Relaxed structures: P3121 BeF2(10-10) on P42/mnm MnF2(100)

2 cells of BeF2(10-10) on 3 of MnF2(100), with [1-210] along [010]; the film is strained by +4.8% and −3.1% in the plane and +0.0% along its normal. The learned potential PET-MAD placed the film on the substrate, for up to three pairs of terminations. DFT then relaxed up to 6 Å on each side of the interface, with the rest of the substrate held and the rest of the film rigid, and the same atoms of each slab alone.

The interface (30 Be, 108 F and 24 Mn atoms), relaxed in r2SCAN+rVV10:
162
Lattice="0 4.8354 0 -9.869 0 0 0 0 51.84" pbc="T T F"
F -6.579 1.47 6.698
F -3.29 1.47 6.698
F 0 1.47 6.698
Mn -8.224 2.418 7.646
Mn -4.935 2.418 7.646
Mn -1.645 2.418 7.646
F -6.579 3.366 8.594
F -3.29 3.366 8.594
F 0 3.366 8.594
F -8.224 0.948 9.115
F -4.935 0.948 9.115
F -1.645 0.948 9.115
Mn -6.579 0 10.063
Mn -3.29 0 10.063
Mn 0 0 10.063
F -8.224 3.887 11.011
F -4.935 3.887 11.011
F -1.645 3.887 11.011
F -6.579 1.47 11.533
F -3.29 1.47 11.533
F 0 1.47 11.533
Mn -8.224 2.418 12.481
Mn -4.935 2.418 12.481
Mn -1.645 2.418 12.481
F -6.579 3.366 13.429
F -3.29 3.366 13.429
F 0 3.366 13.429
F -8.224 0.948 13.951
F -4.935 0.948 13.951
F -1.645 0.948 13.951
Mn -6.579 0 14.899
Mn -3.29 0 14.899
Mn 0 0 14.899
F -8.224 3.887 15.847
F -4.935 3.887 15.847
F -1.645 3.887 15.847
F -6.579 1.47 16.368
F -3.29 1.47 16.368
F 0 1.47 16.368
Mn -8.224 2.418 17.317
Mn -4.935 2.418 17.317
Mn -1.645 2.418 17.317
F -6.579 3.366 18.265
F -3.29 3.366 18.265
F 0 3.366 18.265
F -8.224 0.948 18.786
F -4.935 0.948 18.786
F -1.645 0.948 18.786
Mn -6.579 0 19.734
Mn -3.29 0 19.734
Mn 0 0 19.734
F -8.215 3.887 20.688
F -4.943 3.879 20.685
F -1.649 3.902 20.659
F -6.573 1.469 21.219
F -3.314 1.471 21.211
F 0.001 1.499 21.155
Mn -8.228 2.396 22.14
Mn -1.659 2.461 22.115
Mn -4.935 2.423 22.18
F -9.862 3.361 23.054
F -3.303 3.435 23.062
F -6.588 3.337 23.157
F -1.574 0.97 23.501
F -8.283 0.853 23.573
F -4.996 0.916 23.653
Mn -3.204 0.092 24.546
Mn -0.036 4.831 24.522
Mn -6.582 4.808 24.6
F -8.334 3.618 25.368
F -1.586 4.064 25.457
F -3.205 1.829 25.645
F -4.817 3.824 25.561
F -7.228 1.419 25.901
Be -8.244 2.432 26.373
Be -4.082 2.741 26.463
F -9.586 1.604 26.602
F -5.143 1.857 27.142
F -3.312 3.52 27.575
F -7.977 3.134 27.726
F -1.489 0.394 27.966
Be -0.391 1.451 28.045
F -5.994 4.557 28.244
F -0.989 2.81 28.428
Be -2.094 3.886 28.445
Be -5.418 1.152 28.466
Be -6.949 3.469 28.83
F -9.2 1.027 29.12
F -4.093 1.045 29.226
F -6.347 2.106 29.257
F -2.582 4.071 29.927
F -7.621 4.098 30.052
Be -8.764 0.241 30.396
Be -3.71 0.164 30.424
F -4.917 4.14 30.88
F -0.058 4.195 30.885
F -8.259 1.135 31.561
F -3.325 1.135 31.561
F -6.025 2.166 32.023
F -1.091 2.166 32.023
Be -5.473 3.599 32.221
Be -0.539 3.599 32.221
Be -7.091 1.182 32.578
Be -2.157 1.182 32.578
F -6.544 4.58 32.772
F -1.609 4.58 32.772
F -9.241 3.555 33.242
F -4.307 3.555 33.242
F -7.595 1.743 33.922
F -2.661 1.743 33.922
Be -8.746 2.66 34.396
Be -3.812 2.66 34.396
F -4.954 1.73 34.87
F -0.019 1.73 34.87
F -8.259 3.553 35.555
F -3.325 3.553 35.555
F -6.025 4.583 36.017
F -1.091 4.583 36.017
Be -5.473 1.181 36.215
Be -0.539 1.181 36.215
Be -7.091 3.6 36.572
Be -2.157 3.6 36.572
F -6.544 2.162 36.766
F -1.609 2.162 36.766
F -9.241 1.137 37.236
F -4.307 1.137 37.236
F -7.595 4.16 37.916
F -2.661 4.16 37.916
Be -8.746 0.242 38.39
Be -3.812 0.242 38.39
F -4.954 4.147 38.864
F -0.019 4.147 38.864
F -8.259 1.135 39.55
F -3.325 1.135 39.55
F -6.025 2.166 40.011
F -1.091 2.166 40.011
Be -5.448 3.596 40.212
Be -0.514 3.596 40.212
Be -7.094 1.177 40.569
Be -2.16 1.177 40.569
F -6.5 4.592 40.786
F -1.565 4.592 40.786
F -9.182 3.563 41.196
F -4.248 3.563 41.196
F -7.667 1.671 41.917
F -2.732 1.671 41.917
Be -8.717 2.693 42.391
Be -3.783 2.693 42.391
F -5.031 2.046 42.988
F -0.096 2.046 42.988
F -8.037 3.634 43.447
F -3.103 3.634 43.447
F -6.309 0.39 44.371
F -1.374 0.39 44.371
Be -6.897 3.885 44.368
Be -1.963 3.885 44.368
Be -5.274 1.583 44.497
Be -0.34 1.583 44.497
F -6.178 2.796 45.064
F -1.244 2.796 45.064
F -8.972 1.275 45.171
F -4.037 1.275 45.171

The strained slab of P3121 BeF2(10-10) alone (30 Be and 60 F atoms), relaxed in r2SCAN+rVV10:
90
Lattice="0 4.8354 0 -9.869 0 0 0 0 33.6" pbc="T T F"
F -2.513 2.265 7.057
F -7.336 1.973 7.277
Be -8.416 2.423 8.043
Be -3.526 2.539 7.977
F -9.7 1.684 8.304
F -4.714 1.679 8.303
F -8.28 3.592 9.017
F -3.376 3.628 9.042
F -6.059 4.716 9.421
F -1.125 4.692 9.44
Be -0.494 1.243 9.626
Be -5.402 1.255 9.615
Be -7.061 3.707 9.987
Be -2.148 3.697 9.999
F -6.437 2.298 10.119
F -1.553 2.27 10.103
F -4.3 1.144 10.714
F -9.251 1.159 10.716
F -7.578 4.201 11.357
F -2.639 4.184 11.379
Be -3.809 0.244 11.863
Be -8.745 0.25 11.859
F -4.946 4.147 12.341
F -0.007 4.147 12.341
F -8.255 1.134 13.026
F -3.32 1.134 13.026
F -6.021 2.164 13.487
F -1.086 2.164 13.487
Be -5.469 3.597 13.686
Be -0.534 3.597 13.686
Be -7.087 1.181 14.043
Be -2.152 1.181 14.043
F -6.539 4.579 14.237
F -1.605 4.579 14.237
F -9.237 3.554 14.707
F -4.302 3.554 14.707
F -7.591 1.741 15.387
F -2.656 1.741 15.387
Be -8.742 2.659 15.861
Be -3.807 2.659 15.861
F -4.949 1.728 16.335
F -0.015 1.728 16.335
F -8.255 3.551 17.02
F -3.32 3.551 17.02
F -6.021 4.582 17.482
F -1.086 4.582 17.482
Be -5.469 1.179 17.68
Be -0.534 1.179 17.68
Be -7.087 3.598 18.037
Be -2.152 3.598 18.037
F -6.539 2.161 18.231
F -1.605 2.161 18.231
F -9.237 1.136 18.701
F -4.302 1.136 18.701
F -7.591 4.159 19.381
F -2.656 4.159 19.381
Be -8.742 0.241 19.855
Be -3.807 0.241 19.855
F -4.949 4.146 20.329
F -0.015 4.146 20.329
F -8.255 1.134 21.014
F -3.32 1.134 21.014
F -6.021 2.164 21.476
F -1.086 2.164 21.476
Be -5.444 3.594 21.677
Be -0.509 3.594 21.677
Be -7.09 1.175 22.034
Be -2.155 1.175 22.034
F -6.495 4.59 22.25
F -1.56 4.59 22.25
F -9.178 3.561 22.661
F -4.243 3.561 22.661
F -7.662 1.669 23.382
F -2.728 1.669 23.382
Be -8.713 2.692 23.855
Be -3.778 2.692 23.855
F -5.026 2.045 24.453
F -0.092 2.045 24.453
F -8.032 3.632 24.912
F -3.098 3.632 24.912
F -6.304 0.388 25.836
F -1.37 0.388 25.836
Be -6.893 3.884 25.833
Be -1.958 3.884 25.833
Be -5.269 1.581 25.962
Be -0.335 1.581 25.962
F -6.174 2.795 26.529
F -1.239 2.795 26.529
F -8.967 1.274 26.636
F -4.033 1.274 26.636

The interface (30 Be, 108 F and 24 Mn atoms), relaxed in r2SCAN+rVV10:
162
Lattice="0 4.8354 0 -9.869 0 0 0 0 53.76" pbc="T T F"
F -6.579 1.47 7.278
F -3.29 1.47 7.278
F 0 1.47 7.278
Mn -8.224 2.418 8.226
Mn -4.935 2.418 8.226
Mn -1.645 2.418 8.226
F -6.579 3.366 9.174
F -3.29 3.366 9.174
F 0 3.366 9.174
F -8.224 0.948 9.696
F -4.935 0.948 9.696
F -1.645 0.948 9.696
Mn -6.579 0 10.644
Mn -3.29 0 10.644
Mn 0 0 10.644
F -8.224 3.887 11.592
F -4.935 3.887 11.592
F -1.645 3.887 11.592
F -6.579 1.47 12.113
F -3.29 1.47 12.113
F 0 1.47 12.113
Mn -8.224 2.418 13.062
Mn -4.935 2.418 13.062
Mn -1.645 2.418 13.062
F -6.579 3.366 14.01
F -3.29 3.366 14.01
F 0 3.366 14.01
F -8.224 0.948 14.531
F -4.935 0.948 14.531
F -1.645 0.948 14.531
Mn -6.579 0 15.479
Mn -3.29 0 15.479
Mn 0 0 15.479
F -8.224 3.887 16.427
F -4.935 3.887 16.427
F -1.645 3.887 16.427
F -6.579 1.47 16.949
F -3.29 1.47 16.949
F 0 1.47 16.949
Mn -8.224 2.418 17.897
Mn -4.935 2.418 17.897
Mn -1.645 2.418 17.897
F -6.579 3.366 18.845
F -3.29 3.366 18.845
F 0 3.366 18.845
F -8.224 0.948 19.367
F -4.935 0.948 19.367
F -1.645 0.948 19.367
Mn -6.579 0 20.315
Mn -3.29 0 20.315
Mn 0 0 20.315
F -8.227 3.895 21.214
F -4.904 3.873 21.25
F -1.664 3.869 21.271
F -3.244 1.446 21.835
F -6.565 1.461 21.772
F -0.023 1.475 21.797
Mn -4.893 2.375 22.703
Mn -8.245 2.514 22.704
Mn -1.636 2.418 22.802
F -6.487 3.408 23.497
F -0.054 3.486 23.598
F -3.292 3.357 23.804
F -8.183 1.016 24.049
F -4.904 0.917 24.24
F -1.65 0.974 24.385
Mn -6.614 0.012 24.946
Mn -9.732 0.101 25.167
Mn -3.298 4.795 25.274
F -8.149 3.743 25.603
F -5.15 3.712 26.149
F -1.394 3.809 26.186
F -8.941 1.337 26.704
F -3.67 1.343 26.762
F -6.644 0.423 27.233
Be -5.955 3.841 27.489
Be -7.809 1.432 27.7
Be -1.331 4.032 27.733
F -1.591 0.73 27.827
F -7.022 2.779 27.82
Be -2.848 1.612 28.027
F -2.436 3.099 28.276
F -0.022 3.867 28.539
F -4.99 3.956 28.664
F -8.275 0.933 29.098
F -3.518 1.097 29.317
Be -9.372 0.004 29.665
Be -4.552 0.063 29.802
F -0.636 0.903 30.231
F -5.755 0.895 30.275
F -8.841 3.984 30.841
F -3.986 4.018 30.928
F -1.766 2.897 31.341
F -6.657 2.971 31.408
Be -6.172 1.517 31.619
Be -1.177 1.476 31.557
Be -7.741 3.949 31.933
Be -2.803 3.905 31.918
F -2.225 0.487 32.121
F -7.242 0.558 32.204
F -4.966 1.555 32.589
F -0.032 1.555 32.589
F -8.255 3.368 33.269
F -3.32 3.368 33.269
Be -9.406 2.45 33.743
Be -4.471 2.45 33.743
F -5.613 3.381 34.217
F -0.679 3.381 34.217
F -8.919 1.558 34.902
F -3.984 1.558 34.902
F -6.685 0.527 35.363
F -1.75 0.527 35.363
Be -6.133 3.929 35.562
Be -1.198 3.929 35.562
Be -7.751 1.511 35.918
Be -2.816 1.511 35.918
F -7.204 2.948 36.113
F -2.269 2.948 36.113
F -4.966 3.973 36.583
F -0.032 3.973 36.583
F -8.255 0.95 37.263
F -3.32 0.95 37.263
Be -9.406 0.033 37.737
Be -4.471 0.033 37.737
F -5.613 0.963 38.211
F -0.679 0.963 38.211
F -8.919 3.975 38.896
F -3.984 3.975 38.896
F -6.685 2.945 39.357
F -1.75 2.945 39.357
Be -6.133 1.512 39.556
Be -1.198 1.512 39.556
Be -7.751 3.929 39.912
Be -2.816 3.929 39.912
F -7.204 0.53 40.107
F -2.269 0.53 40.107
F -4.966 1.555 40.577
F -0.032 1.555 40.577
F -8.276 3.387 41.263
F -3.342 3.387 41.263
Be -9.408 2.446 41.733
Be -4.473 2.446 41.733
F -5.641 3.332 42.241
F -0.706 3.332 42.241
F -8.897 1.539 42.876
F -3.962 1.539 42.876
F -6.758 0.398 43.504
F -1.823 0.398 43.504
Be -6.146 3.818 43.613
Be -1.211 3.818 43.613
Be -7.801 1.442 43.973
Be -2.867 1.442 43.973
F -7.152 2.815 44.188
F -2.217 2.815 44.188
F -9.857 3.915 44.578
F -4.923 3.915 44.578
F -8.489 1.029 45.297
F -3.555 1.029 45.297
Be -9.712 0.21 45.595
Be -4.777 0.21 45.595
F -5.804 0.527 46.496
F -0.87 0.527 46.496

The strained slab of P3121 BeF2(10-10) alone (30 Be and 60 F atoms), relaxed in r2SCAN+rVV10:
90
Lattice="0 4.8354 0 -9.869 0 0 0 0 33.6" pbc="T T F"
F -8.788 0.431 6.876
F -2.368 0.252 7.229
F -4.509 2.076 7.23
F -6.455 4.14 7.211
Be -7.586 0.376 7.681
Be -5.81 2.884 7.844
Be -3.271 1.44 7.876
F -6.83 1.761 7.972
F -2.249 2.627 8.001
Be -1.656 3.995 7.977
F -0.58 4.107 8.976
F -3.582 0.718 9.223
F -5.171 3.506 9.159
F -8.011 4.821 9.198
Be -9.335 4.732 9.921
Be -4.646 4.679 10.01
F -0.189 1.189 10.412
F -5.658 0.883 10.506
F -9.044 3.905 11.216
F -3.986 4.009 11.226
F -1.907 2.662 11.52
F -6.739 2.895 11.615
Be -1.012 1.423 11.709
Be -6.142 1.479 11.844
F -1.927 0.242 12.122
Be -2.764 3.792 12.139
Be -7.796 3.896 12.159
F -7.221 0.489 12.359
F -4.955 1.586 12.864
F -0.02 1.586 12.864
F -8.243 3.399 13.544
F -3.309 3.399 13.544
Be -9.394 2.481 14.018
Be -4.46 2.481 14.018
F -5.602 3.412 14.492
F -0.667 3.412 14.492
F -8.907 1.588 15.177
F -3.973 1.588 15.177
F -6.673 0.558 15.638
F -1.739 0.558 15.638
Be -6.121 3.96 15.837
Be -1.187 3.96 15.837
Be -7.739 1.542 16.193
Be -2.804 1.542 16.193
F -7.192 2.979 16.388
F -2.257 2.979 16.388
F -4.955 4.004 16.858
F -0.02 4.004 16.858
F -8.243 0.981 17.538
F -3.309 0.981 17.538
Be -9.394 0.063 18.012
Be -4.46 0.063 18.012
F -5.602 0.994 18.486
F -0.667 0.994 18.486
F -8.907 4.006 19.171
F -3.973 4.006 19.171
F -6.673 2.976 19.632
F -1.739 2.976 19.632
Be -6.121 1.542 19.831
Be -1.187 1.542 19.831
Be -7.739 3.959 20.187
Be -2.804 3.959 20.187
F -7.192 0.561 20.382
F -2.257 0.561 20.382
F -4.955 1.586 20.852
F -0.02 1.586 20.852
F -8.264 3.418 21.538
F -3.33 3.418 21.538
Be -9.396 2.477 22.008
Be -4.461 2.477 22.008
F -5.629 3.363 22.516
F -0.695 3.363 22.516
F -8.885 1.57 23.151
F -3.951 1.57 23.151
F -6.746 0.429 23.779
F -1.811 0.429 23.779
Be -6.134 3.848 23.888
Be -1.2 3.848 23.888
Be -7.79 1.473 24.248
Be -2.855 1.473 24.248
F -7.14 2.846 24.463
F -2.205 2.846 24.463
F -9.846 3.945 24.853
F -4.911 3.945 24.853
F -8.478 1.06 25.572
F -3.543 1.06 25.572
Be -9.7 0.24 25.87
Be -4.766 0.24 25.87
F -5.792 0.557 26.77
F -0.858 0.557 26.77
